Relaxed structures: amorphous Sn73Ga20In7 oxide

A learned potential made each cell by melting and quenching, and DFT then relaxed it at 0 K.

A cell of the glass, with its volume free (Ga6In2O64Sn26), relaxed in r2SCAN+rVV10:
98
Lattice="10.661 0 0 0 10.661 0 0 0 10.661" pbc="T T T"
O 3.51 4.782 0.244
Sn 10.242 7.293 0.383
O 6.17 4.218 0.459
Sn 1.499 4.687 0.741
O 10.167 5.263 0.839
O 4.873 7.027 0.77
O 4.603 9.946 0.791
O 4.155 2.197 0.865
Sn 8.912 10.13 0.889
Sn 3.292 8.396 0.998
O 8.168 2.808 1.207
O 1.427 6.876 1.194
O 2.159 10.241 1.232
Sn 8.159 4.874 1.268
Sn 6.13 2.123 1.392
Sn 4.767 5.198 1.844
O 7.416 0.262 1.89
O 0.709 3.096 1.865
O 9.171 8.329 1.951
O 10.257 0.592 2.091
O 6.823 6.025 2.219
O 2.374 4.983 2.629
Sn 9.557 2.457 2.651
O 5.449 3.484 2.818
O 3.318 7.843 2.829
Sn 1.417 0.057 3.01
O 5.4 0.965 3.117
O 8.776 4.317 3.177
Ga 1.796 6.786 3.227
O 0.872 8.779 3.169
O 2.567 1.78 3.298
Ga 1.712 3.443 3.533
O 5.906 8.591 3.553
O 4.731 5.848 3.765
O 0.109 6.293 3.839
Sn 6.875 10.444 3.777
Sn 9.833 8.205 3.965
O 8.455 1.54 4.104
Sn 4.379 2.366 4.112
Sn 6.524 6.611 4.141
O 2.89 10.051 4.354
O 0.102 3.238 4.493
O 8.467 6.846 4.583
Sn 4.11 8.414 4.647
O 3.127 3.761 4.821
O 8.428 9.543 4.753
O 0.424 0.476 4.851
Sn 9.532 5.055 4.934
O 2.619 6.935 5.017
O 5.973 10.326 5.62
Sn 9.729 1.779 5.722
O 6.979 5.224 5.742
O 5.519 2.377 5.77
O 5.42 7.358 5.814
O 0.142 8.519 5.794
Sn 1.718 10.133 6.049
O 8.792 3.531 6.1
Sn 3.248 5.367 6.069
Ga 6.915 3.479 6.393
O 3.572 9.206 6.54
O 2.697 1.232 6.576
O 10.228 5.825 6.736
Sn 7.608 9.753 6.699
O 8.268 1.056 6.891
O 1.719 4.236 6.911
Ga 6.252 6.332 7.135
In 4.699 0.943 7.156
O 4.79 4.947 7.192
O 7.724 7.736 7.212
Sn 9.801 7.688 7.355
O 0.17 1.603 7.478
O 2.545 6.579 7.712
O 1.373 9.563 7.938
O 9.318 9.567 7.876
Sn 1.923 2.573 8.041
O 6.47 0.042 8.115
Ga 0.981 5.53 8.135
O 6.781 3.062 8.202
Sn 3.228 8.403 8.308
O 3.856 2.516 8.627
Ga 7.659 1.533 8.754
Sn 0.009 0.034 8.932
O 6.4 5.789 8.892
O 5.235 8.241 8.945
O 10.625 6.906 9.033
O 3.915 10.529 8.966
In 5.062 4.102 9.251
O 1.2 4.16 9.425
O 1.484 1.298 9.674
O 9.054 0.859 9.863
Sn 5.755 10.058 9.855
O 2.362 8.279 9.996
O 6.396 1.288 10.248
Sn 6.488 7.192 10.27
O 7.367 9.038 10.466
O 10.365 9.284 10.452
Sn 3.172 0.8 10.654
O 8.294 6.497 10.657

A cell of the glass, with its volume free (Ga6In2O64Sn26), relaxed in r2SCAN+rVV10:
98
Lattice="10.6444 0 0 0 10.6444 0 0 0 10.6444" pbc="T T T"
Sn 0.696 5.985 0.148
Sn 6.665 8.138 0.184
O 0.084 9.358 0.246
Sn 7.043 2.039 0.303
Sn 3.433 3.746 0.487
O 2.219 7.064 0.576
O 7.162 5.974 0.75
O 5.123 2.593 1.04
O 3.571 0.081 1.128
O 9.744 6.883 1.115
O 0.35 1.287 1.288
O 5.009 7.778 1.271
Sn 3.097 8.615 1.325
O 6.552 0.685 1.783
O 2.299 2.924 1.842
O 8.313 2.994 1.772
Sn 8.99 5.014 1.782
Sn 5.379 5.801 1.77
O 7.674 8.559 1.887
Sn 9.817 8.724 1.85
O 0.385 4.955 2.123
O 3.55 5.154 2.196
Sn 2.15 0.991 2.285
O 1.629 9.694 2.603
O 9.144 10.409 2.769
In 9.682 1.721 2.935
Sn 5.573 2.092 2.988
O 6.033 4.062 2.994
Ga 1.096 3.714 3.229
O 3.037 7.761 3.267
Sn 7.204 9.995 3.266
O 8.347 5.804 3.536
O 5.473 6.525 3.623
O 10.523 7.865 3.632
O 3.768 1.536 3.687
O 1.196 1.828 3.899
O 9.886 3.564 4.105
Sn 3.419 5.949 4.109
O 6.523 0.972 4.329
Sn 1.62 8.68 4.437
O 5.804 9.108 4.425
O 2.353 4.192 4.489
Sn 6.611 5.148 4.616
Ga 9.178 7.07 4.78
O 8.316 8.88 4.79
O 9.219 1.162 5.077
Sn 2.81 2.379 5.363
O 2.015 6.807 5.396
O 2.838 10.075 5.369
O 7.115 3.4 5.453
O 4.695 5.131 5.488
Ga 8.948 2.912 5.56
O 7.473 6.499 5.781
In 4.904 10.443 5.785
Ga 6.684 8.146 5.851
O 0.41 9.602 5.879
O 4.698 1.892 6.183
Sn 9.156 10.174 6.167
O 10.022 6.983 6.48
O 5.066 8.336 6.708
O 1.551 1.607 6.763
O 7.046 0.411 6.986
O 2.892 3.643 7.043
Sn 6.409 2.381 7.234
Ga 4.174 4.877 7.204
Sn 1.856 10.289 7.243
Sn 1.203 6.471 7.286
O 7.969 8.698 7.258
O 8.526 2.799 7.388
O 0.418 4.471 7.628
O 2.087 8.346 7.656
O 3.913 10.412 7.818
O 5.724 4.217 7.894
O 3.215 6.174 8.033
O 9.637 10.491 8.127
Ga 9.057 7.357 8.24
O 8.227 5.69 8.419
Sn 4.017 8.039 8.351
Sn 1.697 2.925 8.481
Sn 9.375 3.991 8.765
Sn 7.668 10.195 8.779
O 0.134 6.863 8.98
O 1.655 0.368 9.128
O 5.939 1.562 9.169
O 5.786 7.146 9.176
O 10.577 2.396 9.251
Sn 6.525 5.271 9.426
Sn 4.149 0.399 9.735
O 3.298 2.298 9.655
O 8.32 8.419 9.721
O 7.56 3.578 9.788
O 6.016 9.828 9.902
O 1.935 4.487 9.984
O 3.543 9.042 9.989
Sn 10.523 0.512 10.078
O 8.449 0.747 10.266
O 9.806 4.68 10.565
O 4.866 5.021 10.562
